Relaxed point defects in SiSeS (P21/c)

Each is one defect in a periodic cell, named by the atoms that it adds and removes. Nearby atoms may have rearranged, and its site needn't be the most stable one. Unless it was free, the lattice is the bulk crystal's, which may come from another functional.

Fe in place of one Si atom (FeS16Se16Si15, charge -2, atomic moments summing to 3.6 μB), loosely relaxed in r2SCAN+rVV10:
48
Lattice="5.0347 -7.6851 5.6134 5.0347 7.6851 5.6134 -3.2261 0 11.9167" pbc="T T T"
Se 0.965 0.969 3.121
Si 4.357 -1.017 4.911
Si 4.427 6.714 4.962
S 3.641 0.88 5.601
Se 3.243 4.793 5.62
Se 3.28 -2.869 5.66
S -0.234 -0.848 6.055
Fe 5.643 -6.668 6.33
Si 3.597 4.825 7.836
Si 3.619 -2.866 7.929
Se 6.02 0.982 8.538
S 2.877 -4.722 8.628
S 5.609 -2.969 8.649
Se 2.472 -1.006 8.604
S 2.871 2.942 8.587
S 5.618 4.689 8.559
Se -0.694 1.045 8.961
Si 4.923 -4.913 9.344
Si 4.888 2.818 9.264
Si 2.769 -1.011 10.864
Si 2.828 6.679 10.872
S 8.519 0.787 11.133
S 4.796 -0.883 11.539
Se 5.204 2.839 11.53
Se 1.688 4.841 11.547
Se 5.103 -4.749 11.636
Se 1.613 -2.818 11.587
S 2.058 0.886 11.556
S -1.876 -1.062 11.907
Si 4.078 1.003 12.24
Si 4.051 -6.625 12.323
Si 1.96 4.856 13.822
Si 1.965 -2.801 13.851
Se 7.573 -0.989 14.216
S 3.981 -2.863 14.504
Se 4.384 0.974 14.505
S 1.248 2.933 14.481
S 3.997 4.679 14.49
S 1.274 -4.67 14.577
Se 0.788 -0.984 14.571
Si 3.245 2.821 15.203
Si 3.301 -4.741 15.349
S 7.093 0.874 17.154
Se 3.649 -4.722 17.513
S 3.154 -0.886 17.514
Se 3.548 2.844 17.469
Si 2.435 1.005 18.199
Se 5.873 -1.037 20.164

Fe in place of one Si atom (FeS16Se16Si15, atomic moments summing to 3.6 μB), loosely relaxed in r2SCAN+rVV10:
48
Lattice="5.0347 -7.6851 5.6134 5.0347 7.6851 5.6134 -3.2261 0 11.9167" pbc="T T T"
Se 1.114 1.041 3.006
Si 4.385 -1.014 4.922
Si 4.397 6.653 4.903
Se 3.272 -2.86 5.643
S 3.65 0.872 5.612
Se 3.193 4.861 5.636
S -0.232 -0.832 5.947
Si 3.617 -2.851 7.905
Si 3.58 4.858 7.886
S 2.918 -4.754 8.591
S 5.631 -2.946 8.617
Se 2.471 -1.018 8.609
Se 5.984 0.992 8.568
S 2.849 2.97 8.584
S 5.593 4.723 8.597
Se -0.699 0.994 8.954
Si 4.931 -4.848 9.31
Si 4.863 2.832 9.289
Si 2.779 -1.02 10.875
Si 2.785 6.708 10.862
S 8.736 0.908 11.049
Se 5.189 -4.808 11.589
Se 1.639 -2.85 11.586
S 4.789 -0.896 11.59
S 2.053 0.875 11.552
Se 5.195 2.84 11.552
Se 1.676 4.851 11.569
S -1.898 -1.061 11.997
Si 4.053 -6.646 12.292
Si 4.065 1.001 12.266
Fe -2.558 0.942 12.64
Si 1.941 -2.833 13.849
Si 1.996 4.846 13.832
Se 7.526 -0.957 14.209
S 1.186 -4.716 14.528
Se 4.378 0.981 14.531
S 1.249 2.959 14.506
S 4.009 4.703 14.535
S 3.95 -2.977 14.563
Se 0.836 -0.985 14.575
Si 3.255 2.826 15.234
Si 3.184 -4.853 15.277
S 7.079 0.9 17.181
Se 3.472 -4.766 17.542
S 3.176 -0.876 17.536
Se 3.544 2.859 17.499
Si 2.44 1.013 18.223
Se 5.921 -0.998 20.16

Fe in place of one Si atom (FeS16Se16Si15, charge +2, atomic moments summing to 2.2 μB), loosely relaxed in r2SCAN+rVV10:
48
Lattice="5.0347 -7.6851 5.6134 5.0347 7.6851 5.6134 -3.2261 0 11.9167" pbc="T T T"
Se 0.915 0.962 2.945
Si 4.347 6.609 4.876
Se 3.374 -2.925 5.621
S 3.642 0.847 5.612
Se 3.244 4.807 5.661
S -0.217 -0.863 5.936
Si 3.609 -2.844 7.896
Si 3.615 4.867 7.922
S 2.851 -4.713 8.635
S 5.642 -3.002 8.579
Se 2.51 -0.976 8.588
Se 5.955 0.967 8.592
S 2.863 2.998 8.63
S 5.628 4.735 8.614
Se -0.66 0.967 8.947
Si 4.853 -4.83 9.326
Si 4.884 2.849 9.323
Si 2.793 -1.013 10.875
Si 2.782 6.706 10.877
S 8.693 0.841 11.198
S 2.055 0.882 11.536
Se 5.239 -4.839 11.574
Se 1.644 -2.853 11.574
S 4.792 -0.894 11.611
Se 5.194 2.861 11.586
Se 1.653 4.852 11.569
S -1.872 -0.978 11.855
Si 4.083 -6.675 12.28
Si 4.06 1.01 12.275
Fe -2.556 0.955 12.567
Si 1.948 -2.829 13.835
Si 1.971 4.864 13.838
Se 7.564 -0.916 14.211
S 1.221 -4.734 14.529
S 3.973 -2.97 14.538
S 1.21 2.989 14.53
Se 0.865 -0.962 14.567
Se 4.335 0.975 14.552
S 3.976 4.726 14.55
Si 3.231 -4.864 15.203
Si 3.227 2.839 15.25
Si 1.196 -1.017 16.837
S 7.104 0.911 17.196
Se 3.463 -4.767 17.535
Se 3.516 2.888 17.519
S 3.199 -0.865 17.55
Si 2.44 1.02 18.227
Se 5.882 -0.952 20.148

Fe in place of one Si atom (FeS16Se16Si15, charge -4, atomic moments summing to 3.6 μB), loosely relaxed in r2SCAN+rVV10:
48
Lattice="5.0347 -7.6851 5.6134 5.0347 7.6851 5.6134 -3.2261 0 11.9167" pbc="T T T"
Se 0.983 0.994 3.081
Si 4.405 6.625 4.979
Se 3.338 -2.837 5.632
S 3.74 0.861 5.584
Se 3.207 4.72 5.66
S -0.265 -0.864 6.019
Fe 5.611 -6.703 6.295
Si 3.589 -2.825 7.923
Si 3.644 4.767 7.87
S 5.688 4.741 8.484
S 2.898 -4.73 8.58
Se 2.377 -1.033 8.559
Se 6.058 0.968 8.569
S 5.58 -2.925 8.669
S 3.014 2.908 8.704
Se -0.724 1.001 8.905
Si 4.925 -4.894 9.313
Si 5.076 2.886 9.383
Si 2.446 -0.893 10.879
Si 2.787 6.613 10.883
S 8.492 0.697 11.139
S 1.253 0.664 11.401
Se 5.542 2.894 11.513
Se 5.089 -4.782 11.605
Se 1.662 -2.961 11.558
S 4.381 -0.538 11.632
Se 1.742 4.729 11.596
S -1.89 -1.097 11.904
Si 3.994 -6.648 12.28
Si 3.597 1.452 12.384
Si 2.017 -2.841 13.783
Si 2.035 4.745 13.878
Se 7.535 -1.079 14.232
S 4.031 -2.931 14.47
S 4.058 4.65 14.538
S 1.287 -4.687 14.553
Se 0.943 -0.971 14.558
Se 4.593 0.998 14.649
S 1.349 2.868 14.618
Si 3.307 -4.778 15.331
Si 3.401 2.744 15.298
Si 1.263 -1.027 16.824
S 7.026 0.815 17.129
Se 3.565 -4.713 17.507
S 3.267 -0.869 17.545
Se 3.56 2.904 17.58
Si 2.519 1.018 18.246
Se 5.886 -1.159 20.185

Fe in place of one Si atom (FeS16Se16Si15, charge -3, atomic moments summing to 4.1 μB), loosely relaxed in r2SCAN+rVV10:
48
Lattice="5.0347 -7.6851 5.6134 5.0347 7.6851 5.6134 -3.2261 0 11.9167" pbc="T T T"
Se 0.96 0.974 3.105
Se 3.291 -2.862 5.63
S 3.672 0.874 5.58
Se 3.231 4.804 5.606
S -0.246 -0.842 6.038
Si 3.604 4.824 7.823
Si 3.608 -2.853 7.906
S 5.621 4.717 8.534
S 2.876 -4.724 8.587
S 5.594 -2.955 8.648
Se 2.446 -1.016 8.569
Se 5.997 0.97 8.56
S 2.901 2.944 8.571
Se -0.687 1.042 8.94
Si 4.911 -4.905 9.32
Si 4.919 2.845 9.302
Si 2.638 -0.948 10.849
Si 2.809 6.665 10.869
S 8.551 0.786 11.094
S 1.761 0.86 11.413
Se 5.252 2.851 11.506
Se 5.081 -4.746 11.608
Se 1.609 -2.859 11.567
Se 1.737 4.789 11.562
S 4.591 -0.73 11.655
S -1.852 -1.064 11.901
Si 4.03 -6.626 12.308
Si 3.799 1.181 12.371
Si 1.999 -2.818 13.81
Si 2.04 4.785 13.838
Se 7.544 -1.012 14.217
S 4.013 -2.886 14.477
S 1.354 2.867 14.504
S 4.062 4.648 14.528
S 1.299 -4.68 14.556
Se 0.865 -0.98 14.56
Se 4.554 0.958 14.651
Si 3.32 -4.745 15.345
Si 3.36 2.759 15.265
Si 1.177 -1.02 16.824
Si 1.224 6.701 16.867
S 7.061 0.859 17.147
Se 3.64 -4.7 17.514
S 3.185 -0.884 17.541
Se 3.533 2.881 17.548
Fe 2.435 -6.67 18.227
Si 2.454 1.01 18.227
Se 5.919 -1.111 20.157

Fe in place of one Si atom (FeS16Se16Si15, charge -1, atomic moments summing to 4.4 μB), loosely relaxed in r2SCAN+rVV10:
48
Lattice="5.0347 -7.6851 5.6134 5.0347 7.6851 5.6134 -3.2261 0 11.9167" pbc="T T T"
Fe 0.64 0.981 0.722
Se 0.978 0.98 3.093
Si 4.37 -1.015 4.916
Si 4.398 6.676 4.924
Se 3.28 -2.868 5.647
S 3.647 0.879 5.605
Se 3.25 4.81 5.634
S -0.237 -0.847 6.016
Si 3.604 -2.856 7.913
Si 3.595 4.849 7.873
S 2.861 -4.725 8.611
S 5.604 -2.977 8.627
Se 2.468 -1.004 8.605
Se 6.007 0.99 8.55
S 2.865 2.96 8.584
S 5.612 4.714 8.587
Se -0.674 1.028 8.946
Si 4.889 -4.889 9.326
Si 4.881 2.828 9.273
Si 2.769 -1.013 10.867
Si 2.806 6.69 10.877
S 8.592 0.814 11.161
Se 5.199 2.838 11.537
Se 5.122 -4.769 11.604
Se 1.616 -2.827 11.59
S 4.79 -0.89 11.557
S 2.056 0.885 11.552
Se 1.673 4.848 11.562
S -1.863 -1.017 11.867
Si 4.072 1.001 12.249
Si 4.053 -6.635 12.307
Si 1.974 4.849 13.829
Si 1.965 -2.817 13.853
Se 7.541 -0.977 14.222
S 3.982 -2.901 14.521
Se 4.379 0.974 14.514
S 1.247 2.947 14.504
S 4 4.689 14.505
S 1.263 -4.693 14.571
Se 0.811 -0.988 14.573
Si 3.253 2.821 15.217
Si 3.286 -4.783 15.314
S 7.084 0.886 17.171
Se 3.638 -4.758 17.509
S 3.164 -0.882 17.523
Se 3.559 2.846 17.481
Si 2.44 1.008 18.207
Se 5.879 -1.021 20.165

Fe in place of one Si atom (FeS16Se16Si15, charge +1, atomic moments summing to 2.8 μB), loosely relaxed in r2SCAN+rVV10:
48
Lattice="5.0347 -7.6851 5.6134 5.0347 7.6851 5.6134 -3.2261 0 11.9167" pbc="T T T"
Se 1.051 1.07 2.927
Si 4.403 -1.012 4.92
Si 4.343 6.603 4.867
Se 3.325 -2.888 5.634
S 3.646 0.861 5.62
Se 3.254 4.785 5.642
S -0.212 -0.829 5.897
Si 3.597 -2.833 7.902
Si 3.595 4.856 7.909
S 2.873 -4.722 8.616
S 5.627 -2.95 8.592
Se 2.471 -0.997 8.614
Se 5.989 0.994 8.581
S 2.863 2.974 8.606
S 5.605 4.74 8.616
Se -0.649 0.964 8.933
Si 4.88 -4.809 9.316
Si 4.881 2.841 9.307
Si 2.789 6.712 10.847
Si 2.782 -1.021 10.885
S 8.695 0.814 11.224
Se 5.221 -4.822 11.57
Se 1.651 -2.865 11.601
S 4.787 -0.895 11.611
S 2.05 0.874 11.559
Se 5.2 2.845 11.57
Se 1.68 4.855 11.567
S -1.888 -0.953 11.845
Si 4.072 -6.657 12.27
Si 4.061 1.007 12.278
Fe -2.568 0.949 12.587
Si 1.975 4.867 13.832
Si 1.948 -2.845 13.867
Se 7.507 -0.966 14.195
S 1.214 -4.751 14.542
Se 4.363 1.002 14.545
S 1.225 2.987 14.518
S 3.963 -2.985 14.593
Se 0.832 -1.001 14.575
S 3.976 4.742 14.562
Si 3.225 -4.89 15.229
Si 3.238 2.844 15.245
S 7.094 0.905 17.182
S 3.188 -0.862 17.537
Se 3.54 2.875 17.51
Se 3.491 -4.815 17.558
Si 2.442 1.02 18.229
Se 5.862 -0.972 20.146
